Relaxed structures from a DFT study of TiBr4 adsorbed on bare NiSi(010), in the setting Pnma, whose b is the shortest axis

They can include metastable forms and reference structures, such as a clean host or a free molecule. Learned potentials proposed many of the starting structures, and made any amorphous part.

A slab (Br4Ni40Si40Ti), relaxed in r2SCAN+rVV10 with the first 32 atoms held:
85
Lattice="10.1792 0 0 0 11.0949 0 0 0 28" pbc="T T F"
Si 4.181 0.468 5
Si 9.271 0.468 5
Si 1.636 2.305 5
Si 6.726 2.305 5
Ni 5.048 3.819 5
Ni 10.138 3.819 5
Ni 2.503 4.502 5
Ni 7.593 4.502 5
Si 4.181 6.016 5
Si 9.271 6.016 5
Si 1.636 7.853 5
Si 6.726 7.853 5
Ni 5.048 9.367 5
Ni 10.138 9.367 5
Ni 2.503 10.049 5
Ni 7.593 10.049 5
Ni 2.586 1.046 6.674
Ni 7.676 1.046 6.674
Ni 0.041 1.728 6.674
Ni 5.131 1.728 6.674
Si 3.453 3.242 6.674
Si 8.543 3.242 6.674
Si 0.908 5.079 6.674
Si 5.998 5.079 6.674
Ni 2.586 6.593 6.674
Ni 7.676 6.593 6.674
Ni 0.041 7.276 6.674
Ni 5.131 7.276 6.674
Si 3.453 8.79 6.674
Si 8.543 8.79 6.674
Si 0.908 10.627 6.674
Si 5.998 10.627 6.674
Si 4.181 5.823 8.168
Si 9.265 5.827 8.165
Si 1.631 8.051 8.175
Si 6.706 8.06 8.178
Si 9.263 0.549 8.381
Si 4.186 0.581 8.416
Si 1.633 2.208 8.385
Si 6.703 2.228 8.375
Ni 5.017 3.709 8.38
Ni 10.12 3.715 8.361
Ni 2.472 4.37 8.401
Ni 7.549 4.401 8.363
Ni 10.105 9.483 8.409
Ni 2.491 10.157 8.389
Ni 7.562 10.159 8.374
Ni 5.009 9.509 8.455
Ni 2.579 6.599 9.549
Ni 7.664 6.626 9.555
Ni 0.019 7.258 9.572
Ni 5.11 7.253 9.586
Si 0.86 5.171 9.884
Si 5.966 5.166 9.891
Si 3.37 8.693 9.971
Si 8.464 8.719 9.951
Ni 7.656 1.162 10.132
Ni 0.024 1.689 10.127
Ni 2.567 1.113 10.201
Si 3.512 3.279 10.237
Si 8.585 3.328 10.188
Ni 5.125 1.65 10.261
Si 1.044 10.523 10.26
Si 6.324 10.458 10.368
Si 4.132 10.982 11.404
Si 9.162 0.126 11.51
Ni 2.458 4.927 11.472
Ni 7.564 4.978 11.468
Si 1.689 7.293 11.527
Ni 5.07 8.878 11.48
Ni 10.167 8.86 11.483
Si 1.499 2.706 11.639
Ni 5.003 4.217 11.611
Ni 10.056 4.256 11.612
Si 4.244 6.421 11.557
Si 9.335 6.479 11.566
Si 6.767 7.293 11.564
Si 6.7 2.721 11.688
Ni 7.697 9.411 11.943
Ni 2.442 9.509 11.867
Ti 0.117 10.254 13.448
Br 1.187 1.629 13.828
Br 7.105 2.068 13.819
Br 2.297 9.466 14.339
Br 8.229 9.523 14.482

A slab (Br4Ni40Si40Ti), relaxed in r2SCAN+rVV10 with the first 32 atoms held:
85
Lattice="10.1792 0 0 0 11.0949 0 0 0 28" pbc="T T F"
Si 4.181 0.468 5
Si 9.271 0.468 5
Si 1.636 2.305 5
Si 6.726 2.305 5
Ni 5.048 3.819 5
Ni 10.138 3.819 5
Ni 2.503 4.502 5
Ni 7.593 4.502 5
Si 4.181 6.016 5
Si 9.271 6.016 5
Si 1.636 7.853 5
Si 6.726 7.853 5
Ni 5.048 9.367 5
Ni 10.138 9.367 5
Ni 2.503 10.049 5
Ni 7.593 10.049 5
Ni 2.586 1.046 6.674
Ni 7.676 1.046 6.674
Ni 0.041 1.728 6.674
Ni 5.131 1.728 6.674
Si 3.453 3.242 6.674
Si 8.543 3.242 6.674
Si 0.908 5.079 6.674
Si 5.998 5.079 6.674
Ni 2.586 6.593 6.674
Ni 7.676 6.593 6.674
Ni 0.041 7.276 6.674
Ni 5.131 7.276 6.674
Si 3.453 8.79 6.674
Si 8.543 8.79 6.674
Si 0.908 10.627 6.674
Si 5.998 10.627 6.674
Si 4.176 5.823 8.173
Si 9.264 5.811 8.159
Si 1.625 8.055 8.179
Si 6.708 8.064 8.161
Si 9.232 0.579 8.418
Si 1.627 2.196 8.411
Ni 5.039 3.694 8.385
Ni 10.118 3.705 8.371
Ni 2.468 4.384 8.371
Ni 7.556 4.367 8.377
Ni 5.011 9.52 8.414
Ni 10.077 9.486 8.368
Ni 2.489 10.17 8.376
Ni 7.562 10.166 8.364
Si 4.183 0.608 8.455
Si 6.729 2.159 8.473
Ni 7.658 6.62 9.519
Ni 0.006 7.257 9.545
Ni 2.579 6.617 9.576
Ni 5.117 7.265 9.576
Si 0.863 5.184 9.889
Si 5.957 5.176 9.877
Si 3.409 8.712 9.911
Si 8.46 8.727 9.928
Ni 2.526 1.099 10.231
Ni 10.171 1.666 10.203
Si 3.53 3.3 10.179
Si 8.596 3.327 10.191
Si 6.135 10.505 10.225
Si 0.912 10.554 10.157
Ni 5.139 1.671 10.323
Ni 7.67 1.132 10.423
Si 1.569 2.793 11.548
Ni 2.486 4.955 11.463
Ni 7.562 5.019 11.455
Si 6.776 7.374 11.492
Ni 5.014 8.931 11.49
Ni 10.095 8.883 11.453
Ni 10.068 4.249 11.612
Ni 4.976 4.265 11.606
Si 4.245 6.489 11.581
Si 9.354 6.478 11.551
Si 1.685 7.393 11.552
Ni 2.374 9.624 11.605
Si 4.003 0.048 11.669
Si 6.729 2.87 11.735
Si 9.319 0.006 11.782
Ni 7.573 9.585 11.82
Ti 6.211 0.479 12.772
Br 0.09 0.596 13.773
Br 3.968 0.786 14.023
Br 7.171 2.477 14.104
Br 7.117 9.757 14.205

A slab (Br4Ni40Si40Ti, net moment 0.9 μB), relaxed in r2SCAN+rVV10 with the first 32 atoms held:
85
Lattice="10.1792 0 0 0 11.0949 0 0 0 28" pbc="T T F"
Si 4.181 0.468 5
Si 9.271 0.468 5
Si 1.636 2.305 5
Si 6.726 2.305 5
Ni 5.048 3.819 5
Ni 10.138 3.819 5
Ni 2.503 4.502 5
Ni 7.593 4.502 5
Si 4.181 6.016 5
Si 9.271 6.016 5
Si 1.636 7.853 5
Si 6.726 7.853 5
Ni 5.048 9.367 5
Ni 10.138 9.367 5
Ni 2.503 10.049 5
Ni 7.593 10.049 5
Ni 2.586 1.046 6.674
Ni 7.676 1.046 6.674
Ni 0.041 1.728 6.674
Ni 5.131 1.728 6.674
Si 3.453 3.242 6.674
Si 8.543 3.242 6.674
Si 0.908 5.079 6.674
Si 5.998 5.079 6.674
Ni 2.586 6.593 6.674
Ni 7.676 6.593 6.674
Ni 0.041 7.276 6.674
Ni 5.131 7.276 6.674
Si 3.453 8.79 6.674
Si 8.543 8.79 6.674
Si 0.908 10.627 6.674
Si 5.998 10.627 6.674
Si 4.176 5.824 8.172
Si 9.273 5.823 8.177
Si 1.631 8.048 8.179
Si 6.709 8.046 8.181
Si 4.151 0.573 8.405
Si 9.268 0.57 8.412
Si 1.641 2.186 8.442
Si 6.722 2.202 8.418
Ni 5.024 3.712 8.386
Ni 10.129 3.707 8.351
Ni 2.465 4.385 8.351
Ni 7.56 4.386 8.378
Ni 4.993 9.493 8.397
Ni 10.109 9.487 8.392
Ni 2.477 10.157 8.375
Ni 7.578 10.159 8.375
Ni 2.573 6.61 9.557
Ni 7.67 6.611 9.574
Ni 0.043 7.239 9.585
Ni 5.095 7.266 9.572
Si 0.888 5.133 9.906
Si 5.952 5.191 9.892
Si 8.518 8.689 9.886
Si 3.366 8.725 9.969
Ni 7.657 1.103 10.242
Ni 0.047 1.663 10.193
Ni 5.082 1.691 10.178
Si 3.421 3.308 10.193
Si 8.68 3.316 10.188
Si 6.036 10.588 10.186
Ni 2.561 1.099 10.295
Si 0.998 10.524 10.25
Ni 7.582 4.953 11.45
Ni 5.045 8.924 11.449
Si 6.679 2.805 11.491
Ni 2.464 4.988 11.517
Si 1.689 7.379 11.514
Ni 10.083 8.896 11.482
Si 9.216 0.047 11.638
Ni 4.961 4.201 11.566
Ni 10.107 4.232 11.648
Si 4.271 6.444 11.557
Si 9.358 6.451 11.587
Si 6.816 7.432 11.553
Ni 7.53 9.659 11.579
Si 4.151 0.018 11.667
Si 1.63 2.723 11.809
Ni 2.436 9.614 11.815
Br 4.671 0.947 13.789
Br 9.52 0.885 13.83
Ti 2.021 1.088 13.771
Br 2.025 9.701 14.195
Br 1.994 2.627 15.563

A slab (Br4Ni40Si40Ti, net moment 0.5 μB), relaxed in rev-vdW-DF2 with the first 32 atoms held:
85
Lattice="10.2708 0 0 0 11.1947 0 0 0 28.252" pbc="T T F"
Si 4.219 0.472 5.045
Si 9.354 0.472 5.045
Si 1.651 2.326 5.045
Si 6.787 2.326 5.045
Ni 5.093 3.853 5.045
Ni 10.229 3.853 5.045
Ni 2.526 4.543 5.045
Ni 7.661 4.543 5.045
Si 4.219 6.07 5.045
Si 9.354 6.07 5.045
Si 1.651 7.924 5.045
Si 6.787 7.924 5.045
Ni 5.093 9.451 5.045
Ni 10.229 9.451 5.045
Ni 2.526 10.139 5.045
Ni 7.661 10.139 5.045
Ni 2.609 1.055 6.734
Ni 7.745 1.055 6.734
Ni 0.041 1.744 6.734
Ni 5.177 1.744 6.734
Si 3.484 3.271 6.734
Si 8.62 3.271 6.734
Si 0.916 5.125 6.734
Si 6.052 5.125 6.734
Ni 2.609 6.652 6.734
Ni 7.745 6.652 6.734
Ni 0.041 7.341 6.734
Ni 5.177 7.341 6.734
Si 3.484 8.869 6.734
Si 8.62 8.869 6.734
Si 0.916 10.723 6.734
Si 6.052 10.723 6.734
Si 4.207 5.893 8.257
Si 9.345 5.895 8.259
Si 1.636 8.103 8.262
Si 6.757 8.099 8.266
Ni 10.214 3.75 8.424
Ni 2.49 4.424 8.426
Ni 7.628 4.433 8.437
Ni 2.497 10.239 8.446
Ni 7.644 10.242 8.443
Si 4.175 0.576 8.473
Si 9.335 0.575 8.481
Si 1.639 2.209 8.511
Si 6.771 2.227 8.489
Ni 5.067 3.752 8.453
Ni 5.039 9.575 8.47
Ni 10.199 9.57 8.461
Ni 2.597 6.67 9.669
Ni 7.737 6.674 9.691
Ni 0.041 7.301 9.701
Ni 5.142 7.323 9.698
Si 0.906 5.174 9.984
Si 6.023 5.219 9.974
Si 8.601 8.774 9.968
Si 3.41 8.807 10.052
Ni 7.726 1.118 10.326
Ni 0.037 1.683 10.274
Ni 5.13 1.708 10.252
Si 3.458 3.334 10.28
Si 8.733 3.35 10.259
Si 1.001 10.619 10.319
Si 6.104 10.682 10.262
Ni 2.575 1.104 10.374
Si 6.742 2.793 11.64
Ni 2.484 5.008 11.626
Ni 7.646 4.975 11.57
Si 1.716 7.479 11.636
Ni 5.093 9.036 11.558
Ni 10.175 8.995 11.588
Si 4.184 0.039 11.735
Si 9.297 0.056 11.726
Ni 5.018 4.212 11.658
Ni 10.195 4.243 11.726
Si 4.326 6.453 11.692
Si 9.45 6.471 11.714
Si 6.883 7.528 11.687
Ni 7.604 9.759 11.679
Si 1.623 2.719 11.896
Ni 2.459 9.738 11.9
Br 9.652 0.94 13.944
Br 4.647 1.046 13.89
Ti 2.04 1.098 13.861
Br 2.033 9.835 14.301
Br 2.013 2.581 15.7

A slab (Br4Ni40Si40Ti, net moment 0.5 μB), relaxed in vdW-DF2 with the first 32 atoms held:
85
Lattice="10.5823 0 0 0 11.5342 0 0 0 29.1088" pbc="T T F"
Si 4.347 0.486 5.198
Si 9.638 0.486 5.198
Si 1.701 2.396 5.198
Si 6.992 2.396 5.198
Ni 5.248 3.97 5.198
Ni 10.54 3.97 5.198
Ni 2.602 4.68 5.198
Ni 7.894 4.68 5.198
Si 4.347 6.254 5.198
Si 9.638 6.254 5.198
Si 1.701 8.164 5.198
Si 6.992 8.164 5.198
Ni 5.248 9.738 5.198
Ni 10.54 9.738 5.198
Ni 2.602 10.447 5.198
Ni 7.894 10.447 5.198
Ni 2.688 1.087 6.938
Ni 7.98 1.087 6.938
Ni 0.043 1.796 6.938
Ni 5.334 1.796 6.938
Si 3.59 3.37 6.938
Si 8.881 3.37 6.938
Si 0.944 5.28 6.938
Si 6.236 5.28 6.938
Ni 2.688 6.854 6.938
Ni 7.98 6.854 6.938
Ni 0.043 7.564 6.938
Ni 5.334 7.564 6.938
Si 3.59 9.138 6.938
Si 8.881 9.138 6.938
Si 0.944 11.048 6.938
Si 6.236 11.048 6.938
Ni 10.547 3.964 8.645
Si 4.319 6.2 8.62
Si 9.601 6.189 8.59
Si 1.677 8.233 8.61
Si 6.942 8.217 8.617
Ni 7.907 10.456 8.649
Si 4.306 0.491 8.65
Si 9.625 0.497 8.666
Si 1.677 2.38 8.676
Si 6.969 2.392 8.667
Ni 5.254 3.975 8.668
Ni 2.607 4.617 8.677
Ni 7.891 4.628 8.668
Ni 5.234 9.801 8.705
Ni 10.547 9.802 8.702
Ni 2.606 10.447 8.656
Ni 0 7.514 10.24
Si 0.945 5.335 10.327
Si 6.235 5.36 10.345
Ni 2.653 6.892 10.261
Ni 7.947 6.895 10.28
Ni 5.281 7.527 10.316
Si 8.856 9.053 10.312
Ni 5.302 1.742 10.415
Si 8.975 3.338 10.411
Si 3.535 9.092 10.417
Si 6.294 11.105 10.405
Ni 2.682 1.137 10.466
Ni 7.98 1.152 10.46
Ni 0.054 1.72 10.47
Si 3.583 3.316 10.452
Si 1.058 11.056 10.473
Ni 7.908 4.753 11.843
Ni 5.252 9.69 11.829
Ni 10.488 9.657 11.811
Ni 5.222 4.068 11.886
Ni 10.535 4.093 11.924
Ni 2.557 4.743 11.871
Ni 7.853 10.319 11.896
Si 4.318 0.252 12.029
Si 9.588 0.268 12.042
Si 6.987 2.643 11.966
Si 4.328 6.206 12.046
Si 1.608 8.093 12.012
Si 9.664 6.245 12.062
Si 6.981 8.171 12.072
Si 1.681 2.564 12.182
Ni 2.542 10.273 12.159
Br 4.595 1.421 14.327
Br 9.804 1.163 14.417
Ti 1.937 1.414 14.511
Br 2.076 10.446 14.779
Br 1.86 3.1 16.224

A slab (Br4Ni40Si40Ti), relaxed in rev-vdW-DF2 with the first 32 atoms held:
85
Lattice="10.2708 0 0 0 11.1947 0 0 0 28.252" pbc="T T F"
Si 4.219 0.472 5.045
Si 9.354 0.472 5.045
Si 1.651 2.326 5.045
Si 6.787 2.326 5.045
Ni 5.093 3.853 5.045
Ni 10.229 3.853 5.045
Ni 2.526 4.543 5.045
Ni 7.661 4.543 5.045
Si 4.219 6.07 5.045
Si 9.354 6.07 5.045
Si 1.651 7.924 5.045
Si 6.787 7.924 5.045
Ni 5.093 9.451 5.045
Ni 10.229 9.451 5.045
Ni 2.526 10.139 5.045
Ni 7.661 10.139 5.045
Ni 2.609 1.055 6.734
Ni 7.745 1.055 6.734
Ni 0.041 1.744 6.734
Ni 5.177 1.744 6.734
Si 3.484 3.271 6.734
Si 8.62 3.271 6.734
Si 0.916 5.125 6.734
Si 6.052 5.125 6.734
Ni 2.609 6.652 6.734
Ni 7.745 6.652 6.734
Ni 0.041 7.341 6.734
Ni 5.177 7.341 6.734
Si 3.484 8.869 6.734
Si 8.62 8.869 6.734
Si 0.916 10.723 6.734
Si 6.052 10.723 6.734
Si 9.336 5.894 8.248
Si 4.212 5.896 8.255
Si 1.637 8.111 8.256
Si 6.756 8.113 8.261
Ni 10.207 3.756 8.434
Ni 7.616 4.437 8.436
Ni 7.627 10.241 8.433
Si 4.21 0.582 8.497
Si 9.33 0.554 8.457
Si 1.636 2.23 8.456
Si 6.748 2.241 8.455
Ni 5.061 3.752 8.453
Ni 2.496 4.414 8.466
Ni 5.054 9.586 8.508
Ni 10.196 9.569 8.475
Ni 2.51 10.243 8.456
Ni 2.603 6.67 9.657
Ni 7.732 6.694 9.67
Ni 0.017 7.321 9.675
Ni 5.153 7.321 9.707
Si 0.884 5.216 9.963
Si 6.033 5.212 9.975
Si 8.558 8.815 10.027
Si 3.415 8.794 10.057
Ni 7.712 1.157 10.23
Ni 0.017 1.718 10.204
Ni 2.585 1.123 10.287
Si 3.537 3.318 10.309
Si 8.649 3.361 10.272
Si 1.045 10.621 10.332
Ni 5.162 1.671 10.354
Si 6.308 10.571 10.397
Si 9.266 0.188 11.634
Ni 2.481 4.966 11.587
Ni 7.627 5.022 11.589
Ni 5.108 8.999 11.598
Ni 10.259 8.957 11.59
Si 4.162 11.141 11.585
Si 1.508 2.717 11.736
Ni 5.048 4.231 11.697
Ni 10.15 4.272 11.692
Si 4.313 6.444 11.694
Si 9.448 6.501 11.691
Si 1.727 7.402 11.651
Si 6.86 7.437 11.69
Si 6.752 2.734 11.792
Ni 2.463 9.639 11.958
Ni 7.752 9.602 11.983
Ti 0.134 10.358 13.565
Br 7.19 2.083 13.936
Br 1.185 1.597 13.958
Br 2.301 9.533 14.457
Br 8.336 9.645 14.602

A slab (Br4Ni40Si40Ti), relaxed in vdW-DF2 with the first 32 atoms held:
85
Lattice="10.5823 0 0 0 11.5342 0 0 0 29.1088" pbc="T T F"
Si 4.347 0.486 5.198
Si 9.638 0.486 5.198
Si 1.701 2.396 5.198
Si 6.992 2.396 5.198
Ni 5.248 3.97 5.198
Ni 10.54 3.97 5.198
Ni 2.602 4.68 5.198
Ni 7.894 4.68 5.198
Si 4.347 6.254 5.198
Si 9.638 6.254 5.198
Si 1.701 8.164 5.198
Si 6.992 8.164 5.198
Ni 5.248 9.738 5.198
Ni 10.54 9.738 5.198
Ni 2.602 10.447 5.198
Ni 7.894 10.447 5.198
Ni 2.688 1.087 6.938
Ni 7.98 1.087 6.938
Ni 0.043 1.796 6.938
Ni 5.334 1.796 6.938
Si 3.59 3.37 6.938
Si 8.881 3.37 6.938
Si 0.944 5.28 6.938
Si 6.236 5.28 6.938
Ni 2.688 6.854 6.938
Ni 7.98 6.854 6.938
Ni 0.043 7.564 6.938
Ni 5.334 7.564 6.938
Si 3.59 9.138 6.938
Si 8.881 9.138 6.938
Si 0.944 11.048 6.938
Si 6.236 11.048 6.938
Si 4.322 6.199 8.609
Si 9.595 6.193 8.6
Si 1.678 8.239 8.597
Si 6.95 8.23 8.608
Ni 7.895 10.45 8.646
Si 4.31 0.501 8.684
Si 9.606 0.487 8.661
Si 1.672 2.377 8.665
Si 6.967 2.373 8.677
Ni 5.262 3.967 8.654
Ni 10.545 3.967 8.654
Ni 2.603 4.612 8.681
Ni 7.889 4.615 8.694
Ni 5.238 9.8 8.684
Ni 10.549 9.8 8.7
Ni 2.607 10.452 8.661
Ni 2.662 6.896 10.232
Ni 0.001 7.539 10.239
Si 0.932 5.375 10.316
Si 6.213 5.378 10.326
Ni 7.941 6.915 10.276
Ni 5.284 7.541 10.291
Si 8.876 9.091 10.348
Ni 0.037 1.722 10.423
Si 3.653 3.33 10.414
Si 8.914 3.297 10.421
Si 3.554 9.1 10.396
Si 6.31 11.06 10.435
Ni 2.663 1.148 10.503
Ni 7.96 1.137 10.494
Ni 5.326 1.723 10.491
Si 1.04 11.048 10.48
Ni 7.855 4.736 11.799
Ni 2.585 4.756 11.829
Ni 5.2 4.116 11.897
Ni 10.474 4.131 11.875
Ni 10.553 9.635 11.93
Ni 5.243 9.674 11.878
Si 4.313 0.247 12.02
Si 1.614 2.658 12.025
Si 9.588 6.268 12.045
Si 1.657 8.055 12.013
Ni 7.895 10.315 11.962
Si 9.62 0.317 12.065
Si 6.927 2.609 12.134
Si 4.332 6.265 12.095
Si 6.988 8.168 12.059
Ni 2.565 10.251 12.145
Ti 0.264 10.982 14.15
Br 7.066 1.903 14.358
Br 1.076 1.87 14.581
Br 2.507 10.09 14.838
Br 9.156 10.185 15.64
